Relaxed crystal structures

Sr3In3Al (C2/m), relaxed in r2SCAN+rVV10:
{"group": "C2/m", "cell": {"a": 12.175, "b": 4.742, "c": 16.475, "beta": 110.19}, "sites": [["Sr", "4i", 0.0294, 0, 0.3859], ["Sr", "4i", 0.1063, 0, 0.9211], ["Sr", "4i", 0.2473, 0, 0.2326], ["In", "4i", 0.358, 0, 0.4622], ["In", "4i", 0.3908, 0, 0.9227], ["In", "4i", 0.4605, 0, 0.7633], ["Al", "4i", 0.264, 0, 0.6061]]}

Sr3In3Al (Imm2), relaxed in r2SCAN+rVV10:
{"group": "Imm2", "cell": {"a": 4.425, "b": 4.819, "c": 21.12}, "sites": [["Sr", "2b", 0, 0.5, 0.003], ["Sr", "2a", 0, 0, 0.193], ["Sr", "2a", 0, 0, 0.8166], ["In", "2a", 0, 0, 0.3674], ["In", "2a", 0, 0, 0.6448], ["In", "2b", 0, 0.5, 0.5665], ["Al", "2b", 0, 0.5, 0.4381]]}

YCuIn2 (I4/mmm), relaxed in r2SCAN+rVV10:
{"group": "I4/mmm", "cell": {"a": 4.571, "c": 16.103}, "sites": [["Y", "4e", 0, 0, 0.1378], ["Cu", "4d", 0, 0.5, 0.25], ["In", "4c", 0, 0.5, 0], ["In", "4e", 0, 0, 0.3455]]}

YCuIn2 (Cmcm), relaxed in r2SCAN+rVV10:
{"group": "Cmcm", "cell": {"a": 4.382, "b": 10.668, "c": 7.207}, "sites": [["Y", "4c", 0, 0.4269, 0.25], ["Cu", "4c", 0, 0.709, 0.25], ["In", "8f", 0, 0.1379, 0.0483]]}

Ti3TaIn2 (P4/mmm), relaxed in r2SCAN+rVV10:
{"group": "P4/mmm", "cell": {"a": 3.302, "c": 10.111}, "sites": [["Ti", "1a", 0, 0, 0], ["Ti", "2g", 0, 0, 0.3507], ["Ta", "1d", 0.5, 0.5, 0.5], ["In", "2h", 0.5, 0.5, 0.1776]]}

Mg2Pt3In (Cmmm), relaxed in r2SCAN+rVV10:
{"group": "Cmmm", "cell": {"a": 4.164, "b": 12.52, "c": 3.68}, "sites": [["Mg", "4i", 0, 0.3312, 0], ["Pt", "2c", 0.5, 0, 0.5], ["Pt", "4j", 0, 0.169, 0.5], ["In", "2a", 0, 0, 0]]}

Y2Mg3In3 (Pmmm), relaxed in r2SCAN+rVV10:
{"group": "Pmmm", "cell": {"a": 4.571, "b": 4.659, "c": 8.962}, "sites": [["Y", "2q", 0, 0, 0.2531], ["Mg", "1e", 0, 0.5, 0], ["Mg", "2t", 0.5, 0.5, 0.2497], ["In", "1b", 0.5, 0, 0], ["In", "1d", 0.5, 0, 0.5], ["In", "1g", 0, 0.5, 0.5]]}

MgIn (P4/mmm), relaxed in r2SCAN+rVV10:
{"group": "P4/mmm", "cell": {"a": 3.203, "c": 4.366}, "sites": [["Mg", "1a", 0, 0, 0], ["In", "1d", 0.5, 0.5, 0.5]]}

Y (P63/mmc), no spin, relaxed in r2SCAN+rVV10:
{"group": "P6_3/mmc", "cell": {"a": 3.669, "c": 5.667}, "sites": [["Y", "2c", "1/3", "2/3", 0.25]]}

Ti3TaIn2 (Cmmm), relaxed in r2SCAN+rVV10:
{"group": "Cmmm", "cell": {"a": 4.446, "b": 13.567, "c": 3.624}, "sites": [["In", "4i", 0, 0.3381, 0], ["Ti", "2c", 0.5, 0, 0.5], ["Ti", "4j", 0, 0.1618, 0.5], ["Ta", "2a", 0, 0, 0]]}
